Relaxed structures: Fm-3m NaF(100) on P63mc CdSe(11-20)

5 cells of NaF(100) on 1 of CdSe(11-20), with [031] along [0001]; the film is strained by +4.3% and −1.9% in the plane and −0.1% along its normal. The learned potential PET-MAD placed the film on the substrate, for up to three pairs of terminations. DFT then relaxed up to 6 Å on each side of the interface, with the rest of the substrate held and the rest of the film rigid, and the same atoms of each slab alone.

The interface (22 Cd, 40 F, 40 Na and 22 Se atoms), relaxed in r2SCAN+rVV10:
124
Lattice="7.0487 0 0 0 7.4971 0 0 0 53.76" pbc="T T F"
Se 0.739 2.359 6.592
Se 4.264 5.131 6.592
Cd 3.142 2.926 7.288
Cd 6.669 4.565 7.287
Cd 7.027 1.241 8.833
Cd 3.5 6.252 8.833
Se 4.348 1.275 8.928
Se 0.823 6.218 8.927
Se 0.837 2.482 11.041
Se 4.361 5.013 11.042
Cd 3.493 2.511 11.108
Cd 7.017 4.984 11.108
Se 4.394 1.25 13.228
Cd 7.047 1.25 13.228
Se 0.87 6.248 13.228
Cd 3.523 6.248 13.228
Se 0.87 2.499 15.392
Cd 3.523 2.499 15.392
Se 4.394 4.998 15.392
Cd 7.047 4.998 15.392
Se 4.394 1.25 17.556
Cd 7.047 1.25 17.556
Se 0.87 6.248 17.556
Cd 3.523 6.248 17.556
Se 0.87 2.499 19.721
Cd 3.523 2.499 19.721
Se 4.394 4.998 19.721
Cd 7.047 4.998 19.721
Se 4.394 1.25 21.885
Cd 7.047 1.25 21.885
Se 0.87 6.248 21.885
Cd 3.523 6.248 21.885
Cd 0.008 4.963 23.999
Se 4.407 4.98 24.022
Se 0.882 2.467 24.051
Cd 3.544 2.469 24.083
Cd 7.031 1.196 26.19
Se 0.893 6.21 26.161
Cd 3.553 6.269 26.158
Se 4.373 1.295 26.311
Cd 6.788 4.507 27.772
Cd 3.352 2.796 28.292
Se 0.79 2.284 28.439
Se 4.39 5.171 28.368
F 3.729 2.404 30.613
Na 3.031 0.137 31.106
Na 5.927 1.719 31.076
Na 1.582 3.208 31.188
F 6.534 4.005 31.242
Na 4.458 4.812 31.195
F 2.298 5.426 31.248
Na 0.207 6.239 31.239
F 0.968 0.919 31.329
F 5.168 7.034 31.271
F 3.056 0.249 33.475
Na 0.918 0.965 33.509
F 5.843 1.754 33.454
Na 3.747 2.459 33.495
F 1.658 3.211 33.473
Na 6.572 3.974 33.479
F 4.432 4.69 33.474
Na 2.329 5.483 33.484
F 0.212 6.213 33.53
Na 5.16 6.99 33.488
Na 3.041 0.227 35.762
F 0.927 0.981 35.778
Na 5.862 1.731 35.758
F 3.748 2.475 35.771
Na 1.636 3.229 35.761
F 6.568 3.971 35.771
Na 4.454 4.725 35.758
F 2.341 5.477 35.773
Na 0.221 6.22 35.776
F 5.155 6.978 35.772
F 3.045 0.229 38.049
Na 0.93 0.978 38.049
F 5.864 1.728 38.049
Na 3.75 2.478 38.049
F 1.635 3.228 38.049
Na 6.569 3.977 38.049
F 4.454 4.727 38.049
Na 2.34 5.477 38.049
F 0.225 6.226 38.049
Na 5.159 6.976 38.049
Na 3.045 0.229 40.319
F 0.93 0.978 40.319
Na 5.864 1.728 40.319
F 3.75 2.478 40.319
Na 1.635 3.228 40.319
F 6.569 3.977 40.319
Na 4.454 4.727 40.319
F 2.34 5.477 40.319
Na 0.225 6.226 40.319
F 5.159 6.976 40.319
F 3.045 0.229 42.588
Na 0.93 0.978 42.588
F 5.864 1.728 42.588
Na 3.75 2.478 42.588
F 1.635 3.228 42.588
Na 6.569 3.977 42.588
F 4.454 4.727 42.588
Na 2.34 5.477 42.588
F 0.225 6.226 42.588
Na 5.159 6.976 42.588
Na 3.051 0.234 44.874
F 0.937 0.981 44.869
Na 5.87 1.734 44.874
F 3.756 2.481 44.869
Na 1.641 3.233 44.874
F 6.576 3.98 44.869
Na 4.461 4.732 44.874
F 2.346 5.479 44.869
Na 0.231 6.232 44.874
F 5.166 6.979 44.869
Na 0.931 0.978 47.141
Na 3.75 2.477 47.141
Na 6.57 3.977 47.141
Na 2.341 5.476 47.141
Na 5.16 6.976 47.141
F 3.046 0.228 47.174
F 5.865 1.728 47.174
F 1.636 3.227 47.174
F 4.455 4.727 47.174
F 0.226 6.226 47.174

The strained slab of Fm-3m NaF(100) alone (40 F and 40 Na atoms), relaxed in r2SCAN+rVV10:
80
Lattice="7.0487 0 0 0 7.4971 0 0 0 30.24" pbc="T T F"
F 0.936 0.983 7.14
F 3.756 2.482 7.139
F 6.575 3.981 7.142
F 2.346 5.481 7.141
F 5.165 6.979 7.141
Na 3.049 0.229 7.157
Na 5.868 1.734 7.157
Na 1.643 3.229 7.156
Na 4.462 4.733 7.157
Na 0.232 6.23 7.158
F 3.05 0.233 9.432
Na 0.936 0.983 9.429
F 5.87 1.731 9.432
Na 3.755 2.479 9.428
F 1.641 3.231 9.432
Na 6.574 3.979 9.429
F 4.461 4.731 9.433
Na 2.345 5.479 9.429
F 0.232 6.231 9.432
Na 5.165 6.98 9.429
Na 3.051 0.23 11.714
F 0.937 0.982 11.714
Na 5.87 1.731 11.714
F 3.756 2.481 11.713
Na 1.641 3.23 11.714
F 6.575 3.981 11.713
Na 4.46 4.729 11.714
F 2.346 5.48 11.714
Na 0.231 6.229 11.714
F 5.165 6.98 11.714
F 3.051 0.232 13.995
Na 0.937 0.982 13.995
F 5.871 1.732 13.995
Na 3.756 2.481 13.995
F 1.642 3.231 13.995
Na 6.576 3.981 13.995
F 4.461 4.73 13.995
Na 2.346 5.48 13.995
F 0.232 6.23 13.995
Na 5.166 6.98 13.995
Na 3.051 0.232 16.264
F 0.937 0.982 16.264
Na 5.871 1.732 16.264
F 3.756 2.481 16.264
Na 1.642 3.231 16.264
F 6.576 3.981 16.264
Na 4.461 4.73 16.264
F 2.346 5.48 16.264
Na 0.232 6.23 16.264
F 5.166 6.98 16.264
F 3.051 0.232 18.534
Na 0.937 0.982 18.534
F 5.871 1.732 18.534
Na 3.756 2.481 18.534
F 1.642 3.231 18.534
Na 6.576 3.981 18.534
F 4.461 4.73 18.534
Na 2.346 5.48 18.534
F 0.232 6.23 18.534
Na 5.166 6.98 18.534
Na 3.057 0.238 20.819
F 0.943 0.985 20.815
Na 5.877 1.737 20.819
F 3.763 2.484 20.815
Na 1.648 3.236 20.819
F 6.582 3.983 20.815
Na 4.467 4.736 20.819
F 2.353 5.483 20.815
Na 0.238 6.235 20.819
F 5.173 6.982 20.815
F 3.052 0.232 23.12
Na 0.937 0.981 23.087
F 5.872 1.731 23.12
Na 3.757 2.481 23.087
F 1.643 3.231 23.12
Na 6.576 3.98 23.087
F 4.462 4.73 23.12
Na 2.347 5.48 23.087
F 0.233 6.23 23.12
Na 5.167 6.979 23.087
